Relaxed structures: amorphous Fe51Co37Ta12

A learned potential made each cell by melting and quenching, and DFT then relaxed it at 0 K.

A cell of the glass, with its volume free (Co36Fe50Ta12), relaxed in r2SCAN:
98
Lattice="10.6509 0 0 0 10.6509 0 0 0 10.6509" pbc="T T T"
Ta 8.248 0.392 0.014
Co 6.232 2.203 0.049
Co 2.335 2.769 0.239
Ta 6.991 4.906 0.156
Fe 0.265 10.618 0.185
Fe 5.645 10.494 0.27
Co 0.792 8.277 0.435
Fe 4.455 4 0.628
Ta 2.863 10.107 0.579
Fe 1.004 5.734 0.804
Co 8.387 2.887 0.885
Fe 9.222 8.971 1.115
Fe 4.908 7.971 1.161
Co 3.322 5.906 1.439
Co 0.099 3.571 1.626
Fe 9.045 5.191 1.669
Co 7.552 6.992 1.695
Ta 4.242 1.706 1.855
Co 1.423 1.529 1.994
Co 7.113 9.334 2.007
Fe 9.792 1.208 2.149
Fe 6.445 3.439 2.213
Co 5.566 5.704 2.202
Fe 10.32 7.224 2.262
Fe 7.033 1.077 2.375
Fe 2.431 3.898 2.36
Co 0.702 9.724 2.381
Fe 2.32 7.969 2.596
Fe 4.937 9.892 2.595
Co 2.77 10.587 3.144
Fe 8.664 3.246 3.193
Co 1.415 5.709 3.4
Fe 9.318 9.811 3.433
Co 4.524 3.651 3.453
Fe 3.82 6.322 3.683
Fe 6 7.624 3.724
Fe 7.415 5.379 3.801
Co 9.767 5.365 3.842
Co 8.347 7.753 3.839
Fe 0.399 3.173 3.997
Co 2.727 2.21 4.058
Co 4.997 0.981 4.258
Fe 6.957 10.2 4.296
Fe 0.659 0.772 4.351
Co 8.708 1.321 4.418
Co 3.906 8.838 4.41
Co 6.601 2.837 4.534
Co 0.132 7.532 4.476
Fe 1.497 9.235 4.829
Co 5.375 4.981 5.01
Fe 2.825 4.465 5.081
Fe 3.038 0.373 5.444
Fe 2.272 6.914 5.524
Co 0.448 5.169 5.751
Fe 9.126 6.703 5.801
Ta 8.713 3.874 5.876
Fe 4.668 7.259 5.889
Fe 6.966 8.539 5.94
Ta 9.346 9.589 6.002
Fe 4.535 2.526 6.108
Fe 6.89 6.131 6.21
Fe 7.211 1.285 6.269
Fe 9.964 1.553 6.32
Ta 1.678 2.521 6.396
Fe 5.193 10.146 6.374
Co 3.037 8.976 6.805
Co 6.414 3.763 6.894
Fe 1.025 10.441 6.907
Fe 0.646 7.787 7.016
Fe 4.543 5.322 7.382
Co 1.901 5.21 7.489
Fe 3.475 0.561 7.758
Co 10.339 3.278 7.828
Co 8.353 7.614 7.833
Fe 9.832 5.626 7.909
Fe 5.787 7.663 7.956
Co 5.618 1.537 8.138
Co 3.216 7.157 8.144
Ta 7.209 10.171 8.187
Fe 3.282 3.148 8.322
Fe 9.446 0.752 8.38
Fe 7.25 5.599 8.467
Ta 7.99 2.766 8.705
Ta 1.401 1.213 8.985
Ta 9.941 9.072 9.002
Co 1.869 9.17 8.961
Fe 5.42 3.824 9.069
Fe 0.951 6.714 9.21
Fe 4.435 9.164 9.216
Fe 1.089 4.055 9.399
Fe 3.113 5.248 9.69
Co 4.089 1.455 9.92
Co 5.1 6.432 9.937
Co 9.536 4.545 10.012
Ta 7.11 8.207 10.177
Fe 10.231 2.237 10.337
Fe 9.351 6.809 10.463
Co 2.901 7.556 10.532

A cell of the glass, with its volume free (Co38Fe52Ta12), relaxed in r2SCAN:
102
Lattice="10.8007 0 0 0 10.8007 0 0 0 10.8007" pbc="T T T"
Co 9.572 0.043 0.242
Ta 2.59 5.352 0.252
Fe 3.725 2.572 0.423
Ta 1.067 9.636 0.402
Co 7.2 7.46 0.504
Fe 5.255 5.299 0.583
Co 7.551 1.21 1.008
Co 6.075 3.072 0.951
Fe 10.129 2.164 1.077
Fe 7.631 5.27 1.244
Fe 9.593 6.983 1.201
Fe 5.297 0.44 1.384
Fe 10.457 4.778 1.481
Fe 3.548 9.156 1.479
Fe 1.28 7.278 1.551
Co 2.838 0.566 1.667
Co 7.958 9.678 1.733
Ta 1.696 2.997 1.872
Co 5.783 8.742 2.083
Fe 3.649 6.892 2.162
Co 0.488 0.563 2.267
Fe 8.335 3.123 2.301
Co 10.22 9.198 2.365
Fe 3.946 4.491 2.495
Co 5.968 6.419 2.671
Co 8.994 0.725 2.888
Co 1.622 5.331 2.891
Co 8.039 7.618 2.862
Fe 4.24 2.235 2.983
Co 6.262 4.087 3.122
Fe 1.839 9.292 3.118
Fe 6.565 1.502 3.258
Fe 10.561 7.072 3.41
Fe 4.359 10.632 3.632
Ta 8.776 5.251 3.655
Fe 2.169 1.089 3.854
Fe 6.679 9.939 3.962
Ta 10.588 2.758 4.09
Fe 4.385 8.318 4.052
Fe 8.95 9.171 4.372
Fe 2.235 7.112 4.47
Fe 0.083 0.099 4.592
Fe 7.948 2.838 4.718
Ta 2.491 3.669 4.654
Ta 4.562 5.764 4.741
Co 6.687 7.686 4.742
Fe 0.365 8.496 5.015
Co 8.569 0.539 5.121
Co 5.405 3.281 5.158
Fe 0.414 5.492 5.185
Fe 3.966 1.442 5.439
Co 6.975 5.311 5.368
Fe 6.252 0.941 5.739
Ta 2.471 9.836 5.68
Fe 9.16 7.05 5.792
Co 9.301 4.33 6.019
Fe 5.072 9.658 6.087
Co 1.706 1.55 6.196
Co 2.688 5.553 6.381
Co 3.869 7.633 6.372
Fe 7.513 9.288 6.571
Fe 10.239 1.814 6.673
Fe 10.046 9.715 6.732
Fe 7.19 3.432 6.878
Co 0.833 3.702 6.881
Co 6.095 7.182 6.924
Co 3.413 3.304 6.984
Ta 1.191 7.449 7.206
Fe 8.082 1.168 7.284
Co 5.191 4.93 7.26
Co 3.842 0.553 7.602
Fe 7.837 5.728 7.598
Fe 5.39 2.298 7.738
Fe 10.398 5.539 7.821
Co 9.361 7.729 8.098
Co 2.77 9.109 8.127
Fe 6.224 10.713 8.235
Ta 1.197 0.215 8.324
Fe 9.08 3.567 8.344
Fe 2.017 4.953 8.512
Co 5.037 8.723 8.464
Fe 3.789 6.593 8.559
Fe 8.744 10.186 8.77
Fe 2.619 2.366 8.938
Co 7.286 8.208 8.972
Co 0.319 8.919 8.991
Co 9.991 1.513 9.134
Fe 4.319 4.125 9.328
Co 6.075 6.253 9.271
Fe 6.728 4.008 9.384
Fe 7.65 1.625 9.543
Ta 0.347 3.755 9.935
Fe 8.774 5.899 9.862
Co 5.395 1.534 9.965
Fe 0.364 6.663 9.962
Ta 3.689 10.537 10.045
Co 2.529 7.788 10.191
Co 9.221 8.59 10.458
Fe 6.7 9.929 10.546
Co 1.339 1.303 10.687
Fe 8.626 3.521 10.747
Fe 4.882 7.753 10.728

A cell of the glass, with its volume free (Co36Fe50Ta12), relaxed in r2SCAN:
98
Lattice="10.6499 0 0 0 10.6499 0 0 0 10.6499" pbc="T T T"
Fe 6.28 2.915 0.014
Co 3.642 2.183 0.464
Fe 5.746 5.415 0.53
Fe 0.75 6.899 0.745
Fe 1.444 1.312 0.792
Co 8.338 9.101 0.76
Ta 9.732 2.757 0.893
Fe 4.934 7.726 0.967
Fe 9.865 0.162 1.108
Co 3.304 5.857 1.157
Fe 6.186 9.787 1.153
Fe 1.565 3.972 1.344
Co 7.472 6.722 1.333
Ta 3.435 10.21 1.346
Fe 9.654 5.376 1.639
Co 7.542 1.014 1.765
Co 0.849 9.274 1.861
Fe 5.318 1.483 1.971
Co 4.678 3.833 2.033
Ta 7.351 3.855 2.283
Fe 2.684 7.709 2.337
Fe 9.524 7.647 2.422
Fe 2.963 2.261 2.765
Co 5.216 6.435 2.817
Co 7.045 8.336 2.848
Fe 1.132 5.782 2.921
Fe 0.559 1.402 3.013
Co 9.123 9.882 3.092
Fe 9.981 3.705 3.337
Fe 4.735 8.835 3.254
Co 3.331 5.012 3.533
Fe 8.736 1.613 3.589
Co 7.59 6.145 3.574
Fe 2.349 9.638 3.804
Co 4.156 0.588 3.878
Fe 6.009 2.378 4.022
Co 0.627 7.849 4.1
Ta 6.625 10.449 4.076
Fe 1.434 3.519 4.199
Fe 5.725 4.745 4.277
Fe 9.736 5.915 4.293
Fe 3.345 7.304 4.563
Co 8.036 3.79 4.737
Fe 0.22 10.223 4.695
Fe 8.535 8.199 4.872
Fe 2.114 1.168 5.06
Co 6.042 7.724 5.062
Fe 3.7 3.294 5.293
Fe 10.211 2.071 5.49
Co 8.809 10.587 5.479
Ta 1.723 5.677 5.592
Co 7.462 1.677 5.8
Ta 4.112 9.392 5.849
Fe 5.112 1.196 6.006
Co 10.085 4.434 6.064
Co 1.581 8.596 6.136
Ta 7.61 5.89 6.162
Ta 4.67 5.904 6.275
Fe 5.912 3.493 6.382
Fe 10.18 6.91 6.442
Fe 1.578 3.12 6.625
Co 6.851 9.907 6.686
Co 9.864 9.181 6.855
Co 8.212 3.413 7.066
Fe 3.11 1.433 7.273
Ta 0.849 0.298 7.473
Co 2.806 7.011 7.513
Fe 8.863 0.855 7.74
Co 3.369 4.359 7.707
Fe 5.564 8.044 7.693
Co 0.875 5.15 7.874
Fe 8.245 7.86 7.871
Fe 10.298 2.986 8.027
Fe 4.937 10.623 8.044
Fe 6.683 1.696 8.161
Fe 2.857 9.225 8.188
Fe 9.024 5.457 8.335
Ta 6.238 4.751 8.612
Fe 4.56 2.504 8.743
Ta 0.507 7.625 8.717
Co 6.966 9.738 9.08
Co 4.403 6.542 9.274
Fe 9.413 9.505 9.317
Ta 1.811 2.936 9.371
Co 8.422 3.024 9.363
Co 2.997 0.479 9.528
Fe 10.463 1.138 9.629
Fe 2.205 5.655 9.708
Fe 6.765 7.411 9.81
Co 4.701 9.098 9.79
Fe 10.555 4.902 10.047
Fe 7.971 0.86 10.192
Co 4.017 4.242 10.236
Co 1.104 9.826 10.169
Co 5.419 0.724 10.278
Co 9.25 7.139 10.385
Fe 2.679 8.056 10.48
Co 8.054 4.945 10.557

A cell of the glass, with its volume free (Co38Fe52Ta12), relaxed in r2SCAN:
102
Lattice="10.774 0 0 0 10.774 0 0 0 10.774" pbc="T T T"
Fe 6.974 9.294 0.039
Fe 2.809 8.502 0.148
Co 0.41 9.722 0.142
Fe 5.834 5.463 0.163
Fe 0.181 1.221 0.299
Fe 1.401 4.681 0.278
Co 8.852 10.704 0.332
Fe 6.47 3.032 0.836
Fe 4.565 9.966 0.771
Co 4.174 1.688 0.946
Co 10.347 3.516 0.904
Co 1.999 2.503 1.019
Co 3.908 4.122 1.178
Fe 8.259 4.827 1.191
Ta 9.157 8.144 1.344
Fe 6.537 0.648 1.6
Co 4.479 6.873 1.592
Co 6.873 7.148 1.606
Co 2.33 6.367 1.653
Ta 2.168 0.028 1.926
Co 8.768 1.786 1.869
Fe 10.622 5.982 1.934
Co 1.009 8.247 1.953
Fe 6.047 4.999 2.428
Fe 10.424 10.408 2.439
Co 5.98 9.144 2.478
Fe 0.325 2.027 2.602
Co 1.439 4.31 2.739
Co 8.201 10.147 2.659
Fe 3.468 8.661 2.852
Co 4.501 0.195 3.01
Fe 9.671 3.973 3.11
Ta 5.207 2.57 3.23
Co 7.523 3.256 3.295
Fe 3.825 4.908 3.446
Fe 2.699 2.275 3.535
Fe 8.181 6.026 3.55
Fe 10.09 7.834 3.716
Fe 2.166 6.806 3.978
Ta 5.372 7.082 4.019
Co 7.614 8.286 4.014
Co 1.219 9.12 4.018
Fe 6.806 0.22 4.327
Fe 0.806 0.632 4.423
Ta 9.158 1.534 4.376
Fe 6.081 4.611 4.738
Ta 0.024 5.632 4.729
Co 2.91 10.429 4.656
Fe 0.472 3.089 4.83
Co 5.143 9.486 4.903
Fe 9.437 9.754 4.954
Co 2.345 4.388 5.117
Co 4.583 1.05 5.314
Co 3.276 8.16 5.53
Ta 8.556 4.214 5.646
Fe 6.65 2.202 5.717
Fe 4.202 3.293 5.711
Fe 9.021 7.202 5.936
Co 2.325 1.638 5.95
Fe 4.272 5.94 6.044
Fe 6.808 6.515 6.111
Fe 7.26 9.163 6.149
Ta 0.777 8.278 6.243
Co 8.36 0.682 6.631
Fe 1.851 6.045 6.582
Co 0.368 10.753 6.575
Co 10.516 2.218 6.786
Fe 5.818 0.123 7.054
Co 5.166 8.204 7.064
Fe 3.085 10.181 7.12
Fe 1.765 3.433 7.254
Ta 6.135 4.102 7.258
Co 10.463 4.759 7.255
Co 9.376 9.258 7.361
Co 8.237 5.662 7.849
Fe 4.183 1.807 7.946
Co 8.781 3.162 8.049
Fe 3.669 4.671 7.964
Fe 10.209 7.016 8.138
Co 1.624 1.181 8.263
Ta 2.99 7.577 8.298
Fe 7.398 7.985 8.266
Fe 6.912 1.899 8.492
Fe 5.59 6.179 8.534
Co 1.057 9.371 8.639
Co 7.471 10.333 8.708
Ta 9.86 0.581 8.751
Fe 1.422 5.306 8.772
Fe 4.812 9.709 8.991
Co 0.31 3.001 9.286
Fe 2.696 3.056 9.626
Fe 7.363 4.315 9.598
Co 9.357 8.788 9.619
Fe 5.032 3.501 9.676
Fe 9.793 4.929 9.799
Fe 2.783 0.166 9.973
Co 5.692 0.827 10.097
Fe 3.428 5.793 10.208
Fe 7.974 6.713 10.165
Fe 5.236 7.74 10.253
Fe 8.621 2.367 10.388
Ta 0.671 7.184 10.357
